Relaxed structures: Fm-3m LiCl(100) on Pnma Sr3SiO(010)

4 cells of LiCl(100) on 1 of Sr3SiO(010), with [01-1] along [100]; the film is strained by −0.9% and −1.1% in the plane and +0.9% along its normal. The learned potential PET-MAD placed the film on the substrate, for up to three pairs of terminations. DFT then relaxed up to 6 Å on each side of the interface, with the rest of the substrate held and the rest of the film rigid, and the same atoms of each slab alone.

The interface (32 Cl, 32 Li, 10 O, 10 Si and 30 Sr atoms), relaxed in r2SCAN+rVV10:
114
Lattice="7.1072 0 0 0 7.1204 0 0 0 60.48" pbc="T T F"
O 3.628 3.911 7.359
Sr 5.492 5.003 7.559
Sr 2.027 5.37 7.611
Sr 3.47 2.804 9.4
Sr 7.014 0.597 9.671
Si 0.224 3.663 9.736
Si 3.832 6.901 9.703
Sr 5.518 5.107 11.828
Sr 1.991 5.497 11.815
O 0.019 0.048 12.143
O 3.568 3.507 12.21
Sr 5.12 1.578 12.487
Sr 1.601 1.992 12.492
Si 3.437 0.025 14.687
Si 6.99 3.535 14.687
Sr 3.598 3.958 14.687
Sr 0.044 6.723 14.687
Sr 5.154 1.602 16.911
Sr 1.6 1.958 16.911
O 0 0 17.201
O 3.554 3.56 17.201
Sr 5.507 5.162 17.491
Sr 1.954 5.519 17.491
Sr 7.063 0.398 19.715
Sr 3.509 3.163 19.715
Si 0.117 3.585 19.715
Si 3.671 7.096 19.715
Sr 5.507 5.162 21.939
Sr 1.954 5.519 21.939
O 0 0 22.229
O 3.554 3.56 22.229
Sr 5.154 1.602 22.519
Sr 1.6 1.958 22.519
Si 3.437 0.025 24.743
Si 6.99 3.535 24.743
Sr 3.598 3.958 24.743
Sr 0.044 6.723 24.743
Sr 5.165 1.604 26.882
Sr 1.649 1.938 27.029
O 3.598 3.576 27.221
O 7.103 0.026 27.319
Sr 5.522 5.18 27.58
Sr 1.953 5.507 27.553
Si 3.672 0.068 29.518
Sr 3.67 3.144 29.742
Sr 6.941 0.442 29.829
Si 0.285 3.71 29.895
Sr 2.441 5.606 31.876
O 3.641 3.684 32.067
Li 2.45 2.363 32.328
Sr 5.808 3.812 32.627
Cl 1.903 1.268 34.498
Cl 1.256 4.966 34.566
Cl 5.659 1.892 35.033
Cl 5.053 5.553 34.953
Li 7.063 6.913 35.066
Li 3.889 0.369 35.233
Li 0.608 2.981 35.418
Li 5.35 5.228 37.368
Li 5.441 1.797 37.61
Cl 0.141 7.045 37.58
Cl 3.644 7.106 37.643
Cl 0.158 3.486 37.682
Cl 3.627 3.491 37.669
Li 1.919 5.262 37.677
Li 1.946 1.693 37.846
Cl 1.893 1.718 40.223
Cl 5.447 1.718 40.223
Li 0.116 3.498 40.223
Li 3.67 3.498 40.223
Cl 1.893 5.278 40.223
Cl 5.447 5.278 40.223
Li 0.116 7.059 40.223
Li 3.67 7.059 40.223
Li 1.893 1.718 42.788
Li 5.447 1.718 42.788
Cl 0.116 3.498 42.788
Cl 3.67 3.498 42.788
Li 1.893 5.278 42.788
Li 5.447 5.278 42.788
Cl 0.116 7.059 42.788
Cl 3.67 7.059 42.788
Cl 1.893 1.718 45.353
Cl 5.447 1.718 45.353
Li 0.116 3.498 45.353
Li 3.67 3.498 45.353
Cl 1.893 5.278 45.353
Cl 5.447 5.278 45.353
Li 0.116 7.059 45.353
Li 3.67 7.059 45.353
Li 1.893 1.718 47.917
Li 5.447 1.718 47.917
Cl 0.116 3.498 47.917
Cl 3.67 3.498 47.917
Li 1.893 5.278 47.917
Li 5.447 5.278 47.917
Cl 0.116 7.059 47.917
Cl 3.67 7.059 47.917
Cl 1.893 1.716 50.453
Cl 5.447 1.716 50.453
Li 0.124 3.504 50.52
Li 3.678 3.504 50.52
Cl 1.893 5.276 50.453
Cl 5.447 5.276 50.453
Li 0.124 7.064 50.52
Li 3.678 7.064 50.52
Li 1.896 1.72 52.895
Li 5.449 1.72 52.895
Li 1.896 5.281 52.895
Li 5.449 5.281 52.895
Cl 0.119 3.496 53.074
Cl 3.673 3.496 53.074
Cl 0.119 7.056 53.074
Cl 3.673 7.056 53.074

The strained slab of Fm-3m LiCl(100) alone (32 Cl and 32 Li atoms), relaxed in r2SCAN+rVV10:
64
Lattice="7.1072 0 0 0 7.1204 0 0 0 32" pbc="T T F"
Cl 1.845 1.697 6.996
Cl 5.401 1.703 6.995
Cl 1.842 5.258 6.998
Cl 5.396 5.262 6.993
Li 0.062 3.485 7.176
Li 3.62 3.485 7.183
Li 0.067 7.044 7.187
Li 3.611 7.046 7.184
Li 1.838 1.697 9.536
Li 5.398 1.704 9.534
Li 5.39 5.258 9.532
Cl 0.066 3.479 9.618
Cl 3.623 3.477 9.615
Li 1.843 5.262 9.551
Cl 0.067 7.035 9.615
Cl 3.62 7.038 9.618
Cl 1.843 1.699 12.156
Cl 5.397 1.699 12.156
Li 0.066 3.479 12.156
Li 3.62 3.479 12.156
Cl 1.843 5.259 12.156
Cl 5.397 5.259 12.156
Li 0.066 7.039 12.156
Li 3.62 7.039 12.156
Li 1.843 1.699 14.721
Li 5.397 1.699 14.721
Cl 0.066 3.479 14.721
Cl 3.62 3.479 14.721
Li 1.843 5.259 14.721
Li 5.397 5.259 14.721
Cl 0.066 7.039 14.721
Cl 3.62 7.039 14.721
Cl 1.843 1.699 17.285
Cl 5.397 1.699 17.285
Li 0.066 3.479 17.285
Li 3.62 3.479 17.285
Cl 1.843 5.259 17.285
Cl 5.397 5.259 17.285
Li 0.066 7.039 17.285
Li 3.62 7.039 17.285
Li 1.843 1.699 19.85
Li 5.397 1.699 19.85
Cl 0.066 3.479 19.85
Cl 3.62 3.479 19.85
Li 1.843 5.259 19.85
Li 5.397 5.259 19.85
Cl 0.066 7.039 19.85
Cl 3.62 7.039 19.85
Cl 1.843 1.696 22.386
Cl 5.397 1.696 22.386
Cl 1.843 5.256 22.386
Cl 5.397 5.256 22.386
Li 0.074 3.484 22.453
Li 3.627 3.484 22.453
Li 0.074 7.044 22.453
Li 3.627 7.044 22.453
Li 1.846 1.701 24.828
Li 5.399 1.701 24.828
Li 1.846 5.261 24.828
Li 5.399 5.261 24.828
Cl 0.069 3.476 25.007
Cl 3.623 3.476 25.007
Cl 0.069 7.036 25.007
Cl 3.623 7.036 25.007
